Relaxed structures from a DFT study of the step SiH3* → SiH* + H2(g) (at two bonded surface atoms (Si-SiH3 and Si-H)) on otherwise H-covered Si(110)

They can include metastable forms, forms that only their symmetry keeps from distorting, and reference structures, such as a clean host or a free molecule. Many lattices were held, and may come from another functional. Learned potentials proposed many of the starting structures, and made any amorphous part.

A slab (26 H and 61 Si atoms), relaxed in r2SCAN+rVV10 with the first 24 atoms held:
87
Lattice="11.5311 0 0 0 10.8716 0 0 0 22" pbc="T T F"
H 0 0.499 4.75
H 3.844 0.499 4.75
H 7.687 0.499 4.75
H 1.922 3.578 4.75
H 5.766 3.578 4.75
H 9.609 3.578 4.75
H 0 5.934 4.75
H 3.844 5.934 4.75
H 7.687 5.934 4.75
H 1.922 9.014 4.75
H 5.766 9.014 4.75
H 9.609 9.014 4.75
Si 0 1.359 5.967
Si 3.844 1.359 5.967
Si 7.687 1.359 5.967
Si 1.922 2.718 5.967
Si 5.766 2.718 5.967
Si 9.609 2.718 5.967
Si 0 6.795 5.967
Si 3.844 6.795 5.967
Si 7.687 6.795 5.967
Si 1.922 8.154 5.967
Si 5.766 8.154 5.967
Si 9.609 8.154 5.967
Si 0 -0.001 7.879
Si 3.845 0.001 7.88
Si 7.685 0.001 7.88
Si 1.923 4.078 7.879
Si 5.765 4.075 7.888
Si 9.607 4.077 7.879
Si 0 5.432 7.878
Si 3.845 5.434 7.878
Si 7.686 5.434 7.878
Si 1.923 9.515 7.878
Si 5.765 9.513 7.881
Si 9.608 9.515 7.878
Si -0.001 1.367 9.791
Si 3.847 1.36 9.8
Si 7.683 1.36 9.8
Si 1.924 2.719 9.797
Si 5.765 2.725 9.82
Si 9.606 2.719 9.797
Si -0.001 6.791 9.795
Si 3.843 6.793 9.796
Si 7.687 6.793 9.796
Si 5.765 8.149 9.799
Si 9.61 8.15 9.793
Si 1.919 8.15 9.793
Si -0.001 0.012 11.708
Si 1.921 4.076 11.719
Si 9.608 4.075 11.719
Si -0.001 5.436 11.718
Si 3.838 5.44 11.72
Si 7.691 5.44 11.72
Si 1.914 9.519 11.702
Si 5.765 9.498 11.724
Si 9.616 9.519 11.703
Si 3.844 10.86 11.709
Si 7.686 10.86 11.709
Si 5.765 4.088 11.752
Si -0.001 1.369 13.626
Si 3.848 1.355 13.613
Si 7.681 1.355 13.613
Si 1.928 2.704 13.626
Si 9.601 2.704 13.626
Si -0.001 6.811 13.623
Si 3.82 6.816 13.623
Si 7.709 6.815 13.623
Si 5.765 8.131 13.644
Si 1.91 8.166 13.615
Si 9.619 8.166 13.615
Si 5.765 2.708 13.664
H 3.849 0.49 14.833
H 7.681 0.49 14.833
H 11.53 0.488 14.834
H 1.936 3.577 14.84
H 9.593 3.577 14.84
H 0 5.945 14.841
H 3.754 5.942 14.831
H 7.775 5.94 14.83
H 1.91 9.039 14.828
H 9.619 9.039 14.829
H 5.765 9.012 14.852
Si 5.764 3.67 15.818
H 5.765 5.15 15.86
H 4.558 3.181 16.537
H 6.97 3.18 16.537

A slab (26 H and 61 Si atoms), relaxed in rev-vdW-DF2 with the first 24 atoms held:
87
Lattice="11.5311 0 0 0 10.8716 0 0 0 22" pbc="T T F"
H 0 0.499 4.75
H 3.844 0.499 4.75
H 7.687 0.499 4.75
H 1.922 3.578 4.75
H 5.766 3.578 4.75
H 9.609 3.578 4.75
H 0 5.934 4.75
H 3.844 5.934 4.75
H 7.687 5.934 4.75
H 1.922 9.014 4.75
H 5.766 9.014 4.75
H 9.609 9.014 4.75
Si 0 1.359 5.967
Si 3.844 1.359 5.967
Si 7.687 1.359 5.967
Si 1.922 2.718 5.967
Si 5.766 2.718 5.967
Si 9.609 2.718 5.967
Si 0 6.795 5.967
Si 3.844 6.795 5.967
Si 7.687 6.795 5.967
Si 1.922 8.154 5.967
Si 5.766 8.154 5.967
Si 9.609 8.154 5.967
Si 0 0.002 7.89
Si 3.846 0.004 7.891
Si 7.685 0.004 7.891
Si 1.923 4.075 7.89
Si 5.765 4.072 7.899
Si 9.607 4.075 7.89
Si 0 5.434 7.889
Si 3.844 5.436 7.889
Si 7.686 5.436 7.889
Si 1.923 9.512 7.89
Si 5.765 9.51 7.893
Si 9.608 9.512 7.89
Si 0 1.366 9.812
Si 3.847 1.359 9.82
Si 7.683 1.359 9.82
Si 1.925 2.722 9.819
Si 5.765 2.728 9.842
Si 9.606 2.721 9.819
Si 0 6.788 9.816
Si 3.843 6.79 9.817
Si 7.687 6.79 9.817
Si 1.919 8.151 9.814
Si 5.765 8.15 9.819
Si 9.611 8.151 9.814
Si 0 0.017 11.738
Si 1.913 9.516 11.732
Si 9.618 9.516 11.732
Si 3.843 10.863 11.739
Si 7.687 10.863 11.739
Si 1.921 4.072 11.752
Si 5.765 4.086 11.785
Si 9.609 4.072 11.752
Si 0 5.44 11.75
Si 3.838 5.444 11.753
Si 7.692 5.444 11.753
Si 5.765 9.495 11.755
Si 7.681 1.35 13.657
Si -0.001 1.365 13.674
Si 3.849 1.35 13.657
Si 1.929 2.707 13.674
Si 5.765 2.711 13.708
Si 9.602 2.707 13.674
Si 0 6.809 13.67
Si 3.82 6.815 13.668
Si 7.711 6.815 13.668
Si 5.765 8.137 13.69
Si 1.91 8.173 13.661
Si 9.62 8.173 13.661
H -0.001 0.466 14.884
H 3.852 0.469 14.881
H 7.679 0.469 14.881
H 1.938 3.597 14.891
H 9.593 3.597 14.891
H 0 5.926 14.892
H 3.753 5.926 14.881
H 7.778 5.926 14.88
H 5.765 9.036 14.901
H 1.91 9.064 14.877
H 9.62 9.064 14.877
Si 5.765 3.673 15.872
H 5.766 5.163 15.918
H 4.549 3.176 16.592
H 6.981 3.175 16.593

A slab (26 H and 61 Si atoms), relaxed in PBEsol with the first 24 atoms held:
87
Lattice="11.5311 0 0 0 10.8716 0 0 0 22" pbc="T T F"
H 0 0.499 4.75
H 3.844 0.499 4.75
H 7.687 0.499 4.75
H 1.922 3.578 4.75
H 5.766 3.578 4.75
H 9.609 3.578 4.75
H 0 5.934 4.75
H 3.844 5.934 4.75
H 7.687 5.934 4.75
H 1.922 9.014 4.75
H 5.766 9.014 4.75
H 9.609 9.014 4.75
Si 0 1.359 5.967
Si 3.844 1.359 5.967
Si 7.687 1.359 5.967
Si 1.922 2.718 5.967
Si 5.766 2.718 5.967
Si 9.609 2.718 5.967
Si 0 6.795 5.967
Si 3.844 6.795 5.967
Si 7.687 6.795 5.967
Si 1.922 8.154 5.967
Si 5.766 8.154 5.967
Si 9.609 8.154 5.967
Si 0 -0.001 7.878
Si 3.845 0.001 7.879
Si 7.685 0.001 7.879
Si 1.923 4.077 7.878
Si 5.765 4.074 7.887
Si 9.607 4.077 7.878
Si 0 5.432 7.876
Si 3.845 5.434 7.877
Si 7.686 5.434 7.877
Si 1.923 9.514 7.878
Si 5.765 9.512 7.88
Si 9.608 9.514 7.878
Si 0 1.366 9.789
Si 3.847 1.36 9.797
Si 7.684 1.36 9.797
Si 1.924 2.719 9.796
Si 5.765 2.724 9.818
Si 9.606 2.719 9.796
Si 0 6.79 9.792
Si 3.844 6.792 9.794
Si 7.687 6.792 9.794
Si 1.92 8.149 9.791
Si 5.765 8.149 9.796
Si 9.611 8.149 9.791
Si 0 0.011 11.705
Si 1.921 4.075 11.716
Si 5.765 4.088 11.748
Si 9.609 4.076 11.716
Si 0 5.436 11.714
Si 3.839 5.44 11.717
Si 7.692 5.44 11.717
Si 1.914 9.518 11.7
Si 5.765 9.499 11.719
Si 9.616 9.518 11.7
Si 3.844 10.86 11.706
Si 7.687 10.86 11.706
Si 0 1.369 13.621
Si 3.849 1.356 13.608
Si 7.681 1.357 13.608
Si 1.928 2.703 13.621
Si 9.602 2.703 13.621
Si 0 6.811 13.618
Si 3.823 6.815 13.619
Si 7.707 6.815 13.619
Si 5.765 8.132 13.636
Si 1.911 8.163 13.612
Si 9.619 8.163 13.612
Si 5.765 2.709 13.657
H -0.001 0.481 14.841
H 3.85 0.486 14.841
H 7.681 0.486 14.841
H 1.937 3.583 14.847
H 9.593 3.583 14.847
H 0 5.936 14.847
H 3.771 5.933 14.841
H 7.759 5.933 14.84
H 1.91 9.045 14.836
H 9.62 9.045 14.836
H 5.765 9.021 14.854
Si 5.765 3.677 15.806
H 5.765 5.173 15.837
H 4.547 3.186 16.534
H 6.981 3.185 16.535
